Relaxed structures from a DFT study of an adlayer of BH on Ru(10-11)

They can include metastable forms and reference structures, such as a clean host or a free molecule. Learned potentials proposed many of the starting structures, and made any amorphous part.

A slab (BHRu56), relaxed in rev-vdW-DF2 with the first 28 atoms held:
58
Lattice="9.7555 0 0 -4.8777 9.4871 0 0 0 22.5" pbc="T T F"
Ru 3.493 0 6
Ru 8.371 1.355 6
Ru 3.493 2.711 6
Ru -1.385 4.066 6
Ru 3.493 5.421 6
Ru -1.385 6.777 6
Ru 3.493 8.132 6
Ru 0.866 0 6.343
Ru 5.743 1.355 6.343
Ru 0.866 2.711 6.343
Ru 5.744 4.066 6.343
Ru 0.866 5.421 6.343
Ru 5.744 6.777 6.343
Ru 0.866 8.132 6.343
Ru 7.241 0 8.058
Ru 2.363 1.355 8.058
Ru 7.241 2.711 8.058
Ru 2.363 4.066 8.058
Ru -2.515 5.421 8.058
Ru 2.363 6.777 8.058
Ru -2.515 8.132 8.058
Ru 4.614 0 8.401
Ru -0.264 1.355 8.401
Ru 4.614 2.711 8.401
Ru -0.264 4.066 8.401
Ru 4.614 5.421 8.401
Ru -0.264 6.777 8.401
Ru 4.614 8.132 8.401
Ru 1.232 0.001 10.13
Ru 6.101 1.367 10.139
Ru 6.103 4.069 10.129
Ru 1.227 5.429 10.147
Ru 1.237 2.713 10.153
Ru 6.095 6.779 10.151
Ru 1.215 8.141 10.156
Ru 8.351 0.015 10.492
Ru 3.475 1.358 10.474
Ru 8.351 2.718 10.494
Ru 3.478 4.075 10.478
Ru -1.406 5.42 10.493
Ru 3.47 6.796 10.478
Ru -1.405 8.124 10.48
Ru 4.981 0.01 12.138
Ru 5.004 2.714 12.139
Ru 4.989 5.428 12.139
Ru 0.133 6.793 12.14
Ru 5.007 8.132 12.136
Ru 0.181 1.34 12.192
Ru 0.182 4.1 12.202
Ru 2.396 2.715 12.433
Ru 2.37 5.45 12.436
Ru -2.547 6.793 12.427
Ru 2.336 8.14 12.425
Ru -2.53 9.481 12.43
Ru 7.195 1.297 12.476
Ru 7.178 4.133 12.499
B -1.142 2.688 13.097
H -1.054 3.935 13.697

A slab (BHRu56), relaxed in rev-vdW-DF2 with the first 28 atoms held:
58
Lattice="9.7555 0 0 -4.8777 9.4871 0 0 0 22.5" pbc="T T F"
Ru 3.493 0 6
Ru 8.371 1.355 6
Ru 3.493 2.711 6
Ru -1.385 4.066 6
Ru 3.493 5.421 6
Ru -1.385 6.777 6
Ru 3.493 8.132 6
Ru 0.866 0 6.343
Ru 5.743 1.355 6.343
Ru 0.866 2.711 6.343
Ru 5.744 4.066 6.343
Ru 0.866 5.421 6.343
Ru 5.744 6.777 6.343
Ru 0.866 8.132 6.343
Ru 7.241 0 8.058
Ru 2.363 1.355 8.058
Ru 7.241 2.711 8.058
Ru 2.363 4.066 8.058
Ru -2.515 5.421 8.058
Ru 2.363 6.777 8.058
Ru -2.515 8.132 8.058
Ru 4.614 0 8.401
Ru -0.264 1.355 8.401
Ru 4.614 2.711 8.401
Ru -0.264 4.066 8.401
Ru 4.614 5.421 8.401
Ru -0.264 6.777 8.401
Ru 4.614 8.132 8.401
Ru 1.226 0.012 10.145
Ru 1.224 2.715 10.141
Ru 6.108 4.08 10.132
Ru 1.232 8.133 10.131
Ru 6.11 1.362 10.163
Ru 1.217 5.426 10.156
Ru 6.096 6.788 10.154
Ru 8.352 0.003 10.48
Ru 3.481 1.36 10.484
Ru 8.353 2.72 10.48
Ru 3.476 4.059 10.499
Ru -1.405 5.442 10.482
Ru 3.474 6.768 10.484
Ru -1.399 8.146 10.497
Ru 0.133 1.362 12.138
Ru 0.11 4.072 12.144
Ru 5.004 5.432 12.141
Ru 0.128 6.779 12.144
Ru 4.988 8.139 12.141
Ru 5.028 0.02 12.192
Ru 5.027 2.703 12.194
Ru 7.262 1.363 12.433
Ru 7.205 4.072 12.423
Ru 2.334 5.429 12.426
Ru -2.544 6.779 12.425
Ru 2.33 8.14 12.423
Ru 2.333 2.75 12.454
Ru -2.542 9.459 12.456
B 3.736 1.361 13.379
H 3.738 1.345 14.6

A slab (BHRu56), relaxed in rev-vdW-DF2 with the first 28 atoms held:
58
Lattice="9.7555 0 0 -4.8777 9.4871 0 0 0 22.5" pbc="T T F"
Ru 3.493 0 6
Ru 8.371 1.355 6
Ru 3.493 2.711 6
Ru -1.385 4.066 6
Ru 3.493 5.421 6
Ru -1.385 6.777 6
Ru 3.493 8.132 6
Ru 0.866 0 6.343
Ru 5.743 1.355 6.343
Ru 0.866 2.711 6.343
Ru 5.744 4.066 6.343
Ru 0.866 5.421 6.343
Ru 5.744 6.777 6.343
Ru 0.866 8.132 6.343
Ru 7.241 0 8.058
Ru 2.363 1.355 8.058
Ru 7.241 2.711 8.058
Ru 2.363 4.066 8.058
Ru -2.515 5.421 8.058
Ru 2.363 6.777 8.058
Ru -2.515 8.132 8.058
Ru 4.614 0 8.401
Ru -0.264 1.355 8.401
Ru 4.614 2.711 8.401
Ru -0.264 4.066 8.401
Ru 4.614 5.421 8.401
Ru -0.264 6.777 8.401
Ru 4.614 8.132 8.401
Ru 1.231 0.013 10.136
Ru 6.109 4.069 10.132
Ru 1.218 5.438 10.138
Ru 1.226 8.139 10.13
Ru 6.094 1.361 10.158
Ru 1.217 2.719 10.153
Ru 6.113 6.78 10.164
Ru 3.476 1.377 10.477
Ru 8.349 2.705 10.483
Ru 3.475 4.087 10.497
Ru -1.401 5.421 10.475
Ru 3.473 6.783 10.49
Ru -1.39 8.14 10.481
Ru 3.471 9.485 10.496
Ru 4.993 0.007 12.142
Ru 0.13 1.366 12.139
Ru 5.005 2.715 12.142
Ru 0.109 4.071 12.139
Ru 0.132 6.782 12.139
Ru 5.038 5.438 12.21
Ru 5.078 8.143 12.176
Ru 2.36 0.024 12.428
Ru 7.215 1.376 12.43
Ru 2.336 2.708 12.424
Ru 7.218 4.067 12.428
Ru -2.481 6.779 12.438
Ru 2.329 5.355 12.46
Ru 2.348 8.184 12.506
B 3.72 6.789 13.2
H 3.135 7.589 14.088

A slab (B4H4Ru56), relaxed in rev-vdW-DF2 with the first 28 atoms held:
64
Lattice="9.7555 0 0 -4.8777 9.4871 0 0 0 22.5" pbc="T T F"
Ru 3.493 0 6
Ru 8.371 1.355 6
Ru 3.493 2.711 6
Ru -1.385 4.066 6
Ru 3.493 5.421 6
Ru -1.385 6.777 6
Ru 3.493 8.132 6
Ru 0.866 0 6.343
Ru 5.743 1.355 6.343
Ru 0.866 2.711 6.343
Ru 5.744 4.066 6.343
Ru 0.866 5.421 6.343
Ru 5.744 6.777 6.343
Ru 0.866 8.132 6.343
Ru 7.241 0 8.058
Ru 2.363 1.355 8.058
Ru 7.241 2.711 8.058
Ru 2.363 4.066 8.058
Ru -2.515 5.421 8.058
Ru 2.363 6.777 8.058
Ru -2.515 8.132 8.058
Ru 4.614 0 8.401
Ru -0.264 1.355 8.401
Ru 4.614 2.711 8.401
Ru -0.264 4.066 8.401
Ru 4.614 5.421 8.401
Ru -0.264 6.777 8.401
Ru 4.614 8.132 8.401
Ru 1.232 0.003 10.1
Ru 6.1 1.372 10.124
Ru 1.22 2.711 10.148
Ru 6.117 4.079 10.088
Ru 1.227 5.421 10.089
Ru 1.232 8.137 10.125
Ru 6.098 6.779 10.156
Ru 8.338 0.016 10.487
Ru 3.48 1.355 10.483
Ru 8.339 2.717 10.473
Ru 3.487 4.069 10.495
Ru -1.405 5.437 10.488
Ru 3.467 6.779 10.468
Ru -1.393 8.139 10.489
Ru 5.041 8.141 12.143
Ru 0.128 1.37 12.181
Ru 5.015 2.704 12.168
Ru 0.136 4.069 12.158
Ru 4.974 5.436 12.202
Ru 0.142 6.793 12.165
Ru 0.089 9.478 12.232
Ru 2.355 2.739 12.449
Ru 2.312 5.389 12.431
Ru 2.342 0.018 12.475
Ru 7.212 1.299 12.456
Ru 7.201 4.093 12.48
Ru -2.525 6.749 12.458
Ru 2.365 8.159 12.483
B -1.163 2.72 13.236
B 3.725 6.793 13.259
B 3.775 1.426 13.436
B -1.122 8.07 13.426
H -1.758 3.485 14.118
H 3.17 7.563 14.149
H 3.789 1.519 14.648
H -1.147 7.952 14.637

A slab (B4H4Ru56), relaxed in rev-vdW-DF2 with the first 28 atoms held:
64
Lattice="9.7555 0 0 -4.8777 9.4871 0 0 0 22.5" pbc="T T F"
Ru 3.493 0 6
Ru 8.371 1.355 6
Ru 3.493 2.711 6
Ru -1.385 4.066 6
Ru 3.493 5.421 6
Ru -1.385 6.777 6
Ru 3.493 8.132 6
Ru 0.866 0 6.343
Ru 5.743 1.355 6.343
Ru 0.866 2.711 6.343
Ru 5.744 4.066 6.343
Ru 0.866 5.421 6.343
Ru 5.744 6.777 6.343
Ru 0.866 8.132 6.343
Ru 7.241 0 8.058
Ru 2.363 1.355 8.058
Ru 7.241 2.711 8.058
Ru 2.363 4.066 8.058
Ru -2.515 5.421 8.058
Ru 2.363 6.777 8.058
Ru -2.515 8.132 8.058
Ru 4.614 0 8.401
Ru -0.264 1.355 8.401
Ru 4.614 2.711 8.401
Ru -0.264 4.066 8.401
Ru 4.614 5.421 8.401
Ru -0.264 6.777 8.401
Ru 4.614 8.132 8.401
Ru 1.21 0.002 10.141
Ru 6.095 1.366 10.124
Ru 1.22 2.716 10.142
Ru 6.109 4.078 10.089
Ru 1.231 5.415 10.092
Ru 6.099 6.778 10.143
Ru 1.221 8.126 10.124
Ru 8.341 0.004 10.476
Ru 3.461 1.35 10.488
Ru 8.34 2.714 10.469
Ru 3.469 4.058 10.487
Ru -1.408 5.434 10.488
Ru 3.462 6.78 10.468
Ru -1.416 8.143 10.486
Ru 4.961 0.001 12.217
Ru 0.139 1.354 12.189
Ru 5.007 2.707 12.166
Ru 0.107 4.106 12.168
Ru 4.987 5.382 12.164
Ru 0.131 6.788 12.165
Ru 5.019 8.136 12.187
Ru 7.179 1.308 12.438
Ru 2.361 2.767 12.448
Ru -2.517 6.722 12.449
Ru 2.303 8.188 12.438
Ru 2.367 0.004 12.505
Ru 7.189 4.08 12.467
Ru 2.31 5.412 12.466
B -1.124 2.682 13.181
B 3.754 6.805 13.175
B 3.758 1.437 13.439
B -1.123 8.056 13.436
H -0.301 1.864 13.882
H 4.575 7.624 13.878
H -1.085 7.988 14.65
H 3.798 1.502 14.653

A slab (B4H4Ru56), relaxed in rev-vdW-DF2 with the first 28 atoms held:
64
Lattice="9.7555 0 0 -4.8777 9.4871 0 0 0 22.5" pbc="T T F"
Ru 3.493 0 6
Ru 8.371 1.355 6
Ru 3.493 2.711 6
Ru -1.385 4.066 6
Ru 3.493 5.421 6
Ru -1.385 6.777 6
Ru 3.493 8.132 6
Ru 0.866 0 6.343
Ru 5.743 1.355 6.343
Ru 0.866 2.711 6.343
Ru 5.744 4.066 6.343
Ru 0.866 5.421 6.343
Ru 5.744 6.777 6.343
Ru 0.866 8.132 6.343
Ru 7.241 0 8.058
Ru 2.363 1.355 8.058
Ru 7.241 2.711 8.058
Ru 2.363 4.066 8.058
Ru -2.515 5.421 8.058
Ru 2.363 6.777 8.058
Ru -2.515 8.132 8.058
Ru 4.614 0 8.401
Ru -0.264 1.355 8.401
Ru 4.614 2.711 8.401
Ru -0.264 4.066 8.401
Ru 4.614 5.421 8.401
Ru -0.264 6.777 8.401
Ru 4.614 8.132 8.401
Ru 1.233 0.006 10.087
Ru 6.105 1.348 10.116
Ru 1.213 2.718 10.148
Ru 6.108 4.065 10.129
Ru 1.235 5.427 10.093
Ru 6.101 6.781 10.128
Ru 1.22 8.134 10.138
Ru 3.474 1.371 10.489
Ru 8.344 2.71 10.471
Ru 3.473 4.071 10.48
Ru -1.414 5.424 10.485
Ru 3.474 6.781 10.486
Ru -1.415 8.137 10.468
Ru 3.471 9.484 10.489
Ru 0.133 6.744 12.148
Ru 4.982 0.018 12.204
Ru 0.089 1.375 12.175
Ru 5.025 2.736 12.17
Ru 0.12 4.059 12.163
Ru 4.968 5.428 12.231
Ru 5.004 8.123 12.171
Ru 2.261 0.036 12.425
Ru 2.337 2.678 12.446
Ru 2.354 8.161 12.448
Ru 7.208 1.355 12.457
Ru 7.219 4.114 12.452
Ru 2.326 5.416 12.468
Ru -2.541 6.738 12.48
B -1.133 8.152 13.171
B -1.141 2.725 13.399
B 3.747 3.997 13.421
B 3.753 6.842 13.432
H -0.32 8.965 13.889
H -1.124 2.737 14.618
H 3.754 3.879 14.633
H 3.74 6.926 14.645

A slab (B4H4Ru56), relaxed in rev-vdW-DF2 with the first 28 atoms held:
64
Lattice="9.7555 0 0 -4.8777 9.4871 0 0 0 22.5" pbc="T T F"
Ru 3.493 0 6
Ru 8.371 1.355 6
Ru 3.493 2.711 6
Ru -1.385 4.066 6
Ru 3.493 5.421 6
Ru -1.385 6.777 6
Ru 3.493 8.132 6
Ru 0.866 0 6.343
Ru 5.743 1.355 6.343
Ru 0.866 2.711 6.343
Ru 5.744 4.066 6.343
Ru 0.866 5.421 6.343
Ru 5.744 6.777 6.343
Ru 0.866 8.132 6.343
Ru 7.241 0 8.058
Ru 2.363 1.355 8.058
Ru 7.241 2.711 8.058
Ru 2.363 4.066 8.058
Ru -2.515 5.421 8.058
Ru 2.363 6.777 8.058
Ru -2.515 8.132 8.058
Ru 4.614 0 8.401
Ru -0.264 1.355 8.401
Ru 4.614 2.711 8.401
Ru -0.264 4.066 8.401
Ru 4.614 5.421 8.401
Ru -0.264 6.777 8.401
Ru 4.614 8.132 8.401
Ru 1.219 0.008 10.108
Ru 6.105 1.361 10.126
Ru 1.222 2.72 10.145
Ru 6.107 4.076 10.093
Ru 1.239 5.421 10.097
Ru 1.227 8.133 10.129
Ru 6.095 6.778 10.154
Ru 8.348 0.002 10.483
Ru 3.463 1.352 10.485
Ru 8.351 2.717 10.473
Ru 3.472 4.066 10.483
Ru -1.405 5.435 10.486
Ru 3.468 6.783 10.471
Ru -1.409 8.146 10.486
Ru 5.045 2.724 12.147
Ru 4.963 -0.001 12.249
Ru 0.128 1.341 12.185
Ru 0.102 4.104 12.167
Ru 4.975 5.43 12.177
Ru 0.14 6.792 12.163
Ru 5.002 8.111 12.167
Ru 7.19 1.306 12.447
Ru 2.311 5.423 12.442
Ru 2.376 2.766 12.47
Ru 7.196 4.104 12.469
Ru -2.53 6.729 12.45
Ru 2.344 8.173 12.457
Ru -2.542 9.44 12.475
B -1.12 2.688 13.174
B 3.728 1.429 13.261
B 3.735 6.785 13.391
B -1.116 8.039 13.447
H -0.263 1.878 13.865
H 3.112 2.137 14.163
H 3.718 6.786 14.611
H -1.109 7.916 14.656

A slab (B7H7Ru56), relaxed in rev-vdW-DF2 with the first 28 atoms held:
70
Lattice="9.7555 0 0 -4.8777 9.4871 0 0 0 22.5" pbc="T T F"
Ru 3.493 0 6
Ru 8.371 1.355 6
Ru 3.493 2.711 6
Ru -1.385 4.066 6
Ru 3.493 5.421 6
Ru -1.385 6.777 6
Ru 3.493 8.132 6
Ru 0.866 0 6.343
Ru 5.743 1.355 6.343
Ru 0.866 2.711 6.343
Ru 5.744 4.066 6.343
Ru 0.866 5.421 6.343
Ru 5.744 6.777 6.343
Ru 0.866 8.132 6.343
Ru 7.241 0 8.058
Ru 2.363 1.355 8.058
Ru 7.241 2.711 8.058
Ru 2.363 4.066 8.058
Ru -2.515 5.421 8.058
Ru 2.363 6.777 8.058
Ru -2.515 8.132 8.058
Ru 4.614 0 8.401
Ru -0.264 1.355 8.401
Ru 4.614 2.711 8.401
Ru -0.264 4.066 8.401
Ru 4.614 5.421 8.401
Ru -0.264 6.777 8.401
Ru 4.614 8.132 8.401
Ru 1.226 0.001 10.098
Ru 6.104 1.356 10.098
Ru 1.226 2.711 10.098
Ru 6.104 4.066 10.098
Ru 1.226 5.422 10.098
Ru 6.104 6.777 10.098
Ru 1.226 8.132 10.098
Ru 8.344 0.003 10.474
Ru 3.466 1.358 10.474
Ru 8.344 2.713 10.474
Ru 3.467 4.069 10.474
Ru -1.411 5.424 10.474
Ru 3.466 6.779 10.474
Ru -1.411 8.135 10.474
Ru 4.967 -0.001 12.191
Ru 0.089 1.355 12.192
Ru 4.967 2.71 12.192
Ru 0.089 4.065 12.191
Ru 4.967 5.421 12.192
Ru 0.089 6.776 12.192
Ru 4.967 8.131 12.192
Ru 2.32 0 12.472
Ru 7.198 1.355 12.472
Ru 2.32 2.711 12.472
Ru 7.198 4.066 12.472
Ru 2.32 5.421 12.472
Ru -2.557 6.777 12.472
Ru 2.32 8.132 12.472
B 8.654 0 13.466
B 3.776 1.356 13.466
B -1.102 2.711 13.466
B 3.776 4.066 13.466
B -1.102 5.422 13.466
B 3.776 6.777 13.466
B -1.102 8.132 13.466
H 8.658 0.002 14.677
H 3.78 1.357 14.677
H -1.097 2.713 14.677
H 3.78 4.068 14.677
H -1.098 5.423 14.677
H 3.78 6.778 14.677
H -1.098 8.134 14.677

A slab (B7H7Ru56), relaxed in rev-vdW-DF2 with the first 28 atoms held:
70
Lattice="9.7555 0 0 -4.8777 9.4871 0 0 0 22.5" pbc="T T F"
Ru 3.493 0 6
Ru 8.371 1.355 6
Ru 3.493 2.711 6
Ru -1.385 4.066 6
Ru 3.493 5.421 6
Ru -1.385 6.777 6
Ru 3.493 8.132 6
Ru 0.866 0 6.343
Ru 5.743 1.355 6.343
Ru 0.866 2.711 6.343
Ru 5.744 4.066 6.343
Ru 0.866 5.421 6.343
Ru 5.744 6.777 6.343
Ru 0.866 8.132 6.343
Ru 7.241 0 8.058
Ru 2.363 1.355 8.058
Ru 7.241 2.711 8.058
Ru 2.363 4.066 8.058
Ru -2.515 5.421 8.058
Ru 2.363 6.777 8.058
Ru -2.515 8.132 8.058
Ru 4.614 0 8.401
Ru -0.264 1.355 8.401
Ru 4.614 2.711 8.401
Ru -0.264 4.066 8.401
Ru 4.614 5.421 8.401
Ru -0.264 6.777 8.401
Ru 4.614 8.132 8.401
Ru 1.223 0.003 10.083
Ru 6.11 1.354 10.106
Ru 1.217 2.703 10.132
Ru 6.103 4.073 10.098
Ru 1.228 5.417 10.102
Ru 6.098 6.787 10.111
Ru 1.233 8.137 10.113
Ru 8.345 0.006 10.48
Ru 3.476 1.361 10.493
Ru 8.335 2.722 10.463
Ru 3.47 4.053 10.47
Ru -1.394 5.436 10.494
Ru 3.46 6.772 10.465
Ru -1.4 8.14 10.479
Ru 5.03 8.145 12.13
Ru 0.117 1.37 12.152
Ru 4.998 2.706 12.197
Ru 0.084 4.056 12.232
Ru 4.961 5.429 12.226
Ru 0.1 6.782 12.237
Ru 0.079 9.479 12.225
Ru 7.199 1.336 12.445
Ru 2.321 0.013 12.461
Ru 2.364 2.701 12.49
Ru 7.203 4.071 12.466
Ru 2.344 5.398 12.479
Ru -2.542 6.774 12.461
Ru 2.36 8.186 12.466
B 3.742 6.858 13.272
B -1.119 2.643 13.425
B 3.783 1.35 13.486
B 3.82 4.047 13.509
B -1.086 5.412 13.531
B -1.108 8.132 13.497
B 0.714 5.412 13.863
H 3.225 7.659 14.151
H -1.198 2.475 14.628
H 3.785 1.36 14.696
H 3.858 3.997 14.716
H -1.522 5.417 14.668
H -1.175 8.147 14.704
H 0.996 5.42 15.031

A slab (B7H7Ru56), relaxed in rev-vdW-DF2 with the first 28 atoms held:
70
Lattice="9.7555 0 0 -4.8777 9.4871 0 0 0 22.5" pbc="T T F"
Ru 3.493 0 6
Ru 8.371 1.355 6
Ru 3.493 2.711 6
Ru -1.385 4.066 6
Ru 3.493 5.421 6
Ru -1.385 6.777 6
Ru 3.493 8.132 6
Ru 0.866 0 6.343
Ru 5.743 1.355 6.343
Ru 0.866 2.711 6.343
Ru 5.744 4.066 6.343
Ru 0.866 5.421 6.343
Ru 5.744 6.777 6.343
Ru 0.866 8.132 6.343
Ru 7.241 0 8.058
Ru 2.363 1.355 8.058
Ru 7.241 2.711 8.058
Ru 2.363 4.066 8.058
Ru -2.515 5.421 8.058
Ru 2.363 6.777 8.058
Ru -2.515 8.132 8.058
Ru 4.614 0 8.401
Ru -0.264 1.355 8.401
Ru 4.614 2.711 8.401
Ru -0.264 4.066 8.401
Ru 4.614 5.421 8.401
Ru -0.264 6.777 8.401
Ru 4.614 8.132 8.401
Ru 1.222 0 10.095
Ru 6.095 1.345 10.119
Ru 1.216 2.712 10.086
Ru 6.102 4.066 10.092
Ru 1.223 5.429 10.107
Ru 6.099 6.776 10.095
Ru 1.228 8.135 10.089
Ru 8.344 0.001 10.475
Ru 3.459 1.362 10.468
Ru 8.338 2.708 10.475
Ru 3.462 4.068 10.47
Ru -1.419 5.417 10.469
Ru 3.467 6.781 10.476
Ru -1.419 8.136 10.476
Ru 4.983 0.032 12.233
Ru 0.082 1.357 12.188
Ru 4.966 2.715 12.191
Ru 0.088 4.061 12.189
Ru 4.965 5.418 12.19
Ru 0.108 6.716 12.18
Ru 4.963 8.127 12.204
Ru 2.296 0.03 12.472
Ru 7.227 1.375 12.49
Ru 2.314 2.719 12.461
Ru 7.193 4.061 12.47
Ru 2.338 5.403 12.478
Ru -2.557 6.752 12.498
Ru 2.343 8.124 12.465
B -1.147 8.144 13.156
B 8.66 0 13.473
B 3.769 1.416 13.487
B -1.091 2.729 13.482
B 3.786 4.051 13.48
B -1.1 5.386 13.494
B 3.78 6.771 13.47
H 0.028 8.552 13.763
H 8.661 0.009 14.684
H 3.746 1.385 14.694
H -1.086 2.715 14.692
H 3.778 4.068 14.69
H -1.064 5.392 14.703
H 3.765 6.768 14.681

A slab (B7H7Ru56), relaxed in rev-vdW-DF2 with the first 28 atoms held:
70
Lattice="9.7555 0 0 -4.8777 9.4871 0 0 0 22.5" pbc="T T F"
Ru 3.493 0 6
Ru 8.371 1.355 6
Ru 3.493 2.711 6
Ru -1.385 4.066 6
Ru 3.493 5.421 6
Ru -1.385 6.777 6
Ru 3.493 8.132 6
Ru 0.866 0 6.343
Ru 5.743 1.355 6.343
Ru 0.866 2.711 6.343
Ru 5.744 4.066 6.343
Ru 0.866 5.421 6.343
Ru 5.744 6.777 6.343
Ru 0.866 8.132 6.343
Ru 7.241 0 8.058
Ru 2.363 1.355 8.058
Ru 7.241 2.711 8.058
Ru 2.363 4.066 8.058
Ru -2.515 5.421 8.058
Ru 2.363 6.777 8.058
Ru -2.515 8.132 8.058
Ru 4.614 0 8.401
Ru -0.264 1.355 8.401
Ru 4.614 2.711 8.401
Ru -0.264 4.066 8.401
Ru 4.614 5.421 8.401
Ru -0.264 6.777 8.401
Ru 4.614 8.132 8.401
Ru 1.216 0.014 10.092
Ru 6.121 1.352 10.129
Ru 1.218 2.704 10.095
Ru 6.105 4.063 10.112
Ru 1.216 5.415 10.13
Ru 6.096 6.785 10.113
Ru 1.239 8.14 10.121
Ru 3.473 1.356 10.484
Ru 8.35 2.73 10.471
Ru 3.458 4.072 10.484
Ru -1.419 5.43 10.474
Ru 3.465 6.757 10.477
Ru -1.406 8.146 10.49
Ru 3.474 9.479 10.455
Ru 0.095 1.354 12.117
Ru 4.96 2.716 12.224
Ru 0.122 4.077 12.161
Ru 5.003 5.416 12.202
Ru 0.1 6.78 12.222
Ru 4.993 8.133 12.157
Ru 4.977 0.012 12.309
Ru 2.307 -0.001 12.451
Ru 7.265 1.38 12.453
Ru 2.302 2.72 12.46
Ru 7.225 4.056 12.451
Ru 2.368 5.424 12.488
Ru -2.54 6.763 12.467
Ru 2.373 8.141 12.486
B -1.089 5.36 13.446
B 3.825 6.827 13.449
B 3.778 4.062 13.488
B -1.108 8.087 13.54
B 3.776 1.401 13.553
B 5.619 1.461 13.84
B 0.712 8.049 13.855
H 3.423 1.385 14.714
H 3.73 4.102 14.697
H -1.132 5.237 14.654
H 3.89 6.858 14.66
H -1.484 8.094 14.697
H 5.981 1.463 14.987
H 1.043 8.053 15.01

A slab (B9H9Ru56), relaxed in rev-vdW-DF2 with the first 28 atoms held:
74
Lattice="9.7555 0 0 -4.8777 9.4871 0 0 0 22.5" pbc="T T F"
Ru 3.493 0 6
Ru 8.371 1.355 6
Ru 3.493 2.711 6
Ru -1.385 4.066 6
Ru 3.493 5.421 6
Ru -1.385 6.777 6
Ru 3.493 8.132 6
Ru 0.866 0 6.343
Ru 5.743 1.355 6.343
Ru 0.866 2.711 6.343
Ru 5.744 4.066 6.343
Ru 0.866 5.421 6.343
Ru 5.744 6.777 6.343
Ru 0.866 8.132 6.343
Ru 7.241 0 8.058
Ru 2.363 1.355 8.058
Ru 7.241 2.711 8.058
Ru 2.363 4.066 8.058
Ru -2.515 5.421 8.058
Ru 2.363 6.777 8.058
Ru -2.515 8.132 8.058
Ru 4.614 0 8.401
Ru -0.264 1.355 8.401
Ru 4.614 2.711 8.401
Ru -0.264 4.066 8.401
Ru 4.614 5.421 8.401
Ru -0.264 6.777 8.401
Ru 4.614 8.132 8.401
Ru 1.228 0.002 10.059
Ru 6.108 1.347 10.12
Ru 1.211 2.705 10.116
Ru 6.102 4.066 10.095
Ru 1.224 5.425 10.109
Ru 6.09 6.785 10.102
Ru 1.234 8.138 10.133
Ru 8.355 0.002 10.46
Ru 3.469 1.365 10.491
Ru 8.332 2.717 10.46
Ru 3.456 4.062 10.465
Ru -1.411 5.426 10.498
Ru 3.462 6.769 10.46
Ru -1.409 8.13 10.482
Ru 4.991 8.127 12.147
Ru 0.112 1.365 12.154
Ru 4.979 2.709 12.213
Ru 0.099 4.065 12.218
Ru 4.976 5.419 12.2
Ru 4.96 0.004 12.303
Ru 0.106 6.777 12.299
Ru 2.29 0.007 12.441
Ru 7.248 1.347 12.475
Ru 2.351 2.715 12.474
Ru 7.22 4.069 12.468
Ru 2.376 5.416 12.496
Ru -2.552 6.767 12.457
Ru 2.387 8.151 12.487
B 3.765 1.405 13.548
B -1.052 2.662 13.468
B 3.839 4.063 13.522
B -1.104 5.368 13.546
B 3.848 6.83 13.467
B -1.145 8.129 13.556
B 5.589 1.46 13.848
B 0.708 5.325 13.862
B 0.696 8.135 13.867
H 3.415 1.399 14.711
H -1.058 2.59 14.678
H 3.835 4.056 14.729
H -1.472 5.374 14.705
H 3.9 6.918 14.675
H -1.461 8.122 14.728
H 5.926 1.462 15.002
H 1.027 5.331 15.019
H 1.055 8.137 15.012

A slab (B9H9Ru56), relaxed in rev-vdW-DF2 with the first 28 atoms held:
74
Lattice="9.7555 0 0 -4.8777 9.4871 0 0 0 22.5" pbc="T T F"
Ru 3.493 0 6
Ru 8.371 1.355 6
Ru 3.493 2.711 6
Ru -1.385 4.066 6
Ru 3.493 5.421 6
Ru -1.385 6.777 6
Ru 3.493 8.132 6
Ru 0.866 0 6.343
Ru 5.743 1.355 6.343
Ru 0.866 2.711 6.343
Ru 5.744 4.066 6.343
Ru 0.866 5.421 6.343
Ru 5.744 6.777 6.343
Ru 0.866 8.132 6.343
Ru 7.241 0 8.058
Ru 2.363 1.355 8.058
Ru 7.241 2.711 8.058
Ru 2.363 4.066 8.058
Ru -2.515 5.421 8.058
Ru 2.363 6.777 8.058
Ru -2.515 8.132 8.058
Ru 4.614 0 8.401
Ru -0.264 1.355 8.401
Ru 4.614 2.711 8.401
Ru -0.264 4.066 8.401
Ru 4.614 5.421 8.401
Ru -0.264 6.777 8.401
Ru 4.614 8.132 8.401
Ru 6.099 1.353 10.101
Ru 1.214 2.714 10.097
Ru 6.105 4.065 10.099
Ru 1.219 5.422 10.092
Ru 6.103 6.778 10.093
Ru 1.219 8.132 10.103
Ru -3.664 9.486 10.095
Ru 8.342 0.001 10.496
Ru 3.457 1.354 10.477
Ru 8.335 2.706 10.475
Ru 3.463 4.055 10.464
Ru -1.405 5.42 10.488
Ru 3.457 6.792 10.452
Ru -1.416 8.134 10.479
Ru 4.978 0.002 12.199
Ru 0.105 1.357 12.197
Ru 4.983 2.703 12.192
Ru 0.083 4.067 12.234
Ru 4.966 5.421 12.195
Ru 0.095 6.78 12.221
Ru 4.986 8.125 12.194
Ru 2.331 0 12.473
Ru 7.228 1.337 12.482
Ru 2.337 2.684 12.482
Ru 7.219 4.062 12.493
Ru 2.342 5.429 12.478
Ru -2.542 6.797 12.465
Ru 2.35 8.141 12.482
B 3.758 4.058 13.414
B 3.797 1.35 13.492
B -1.061 2.699 13.504
B -1.072 5.447 13.539
B 3.814 6.781 13.511
B -1.082 8.144 13.493
B 3.803 9.481 13.477
B 5.365 4.075 13.921
B 0.738 5.434 13.87
H 3.788 1.337 14.703
H -1.113 2.658 14.711
H 4.145 4.034 14.655
H -1.463 5.485 14.686
H 3.838 6.841 14.718
H -1.128 8.166 14.702
H 3.807 9.482 14.688
H 6.105 4.086 14.871
H 0.98 5.442 15.047
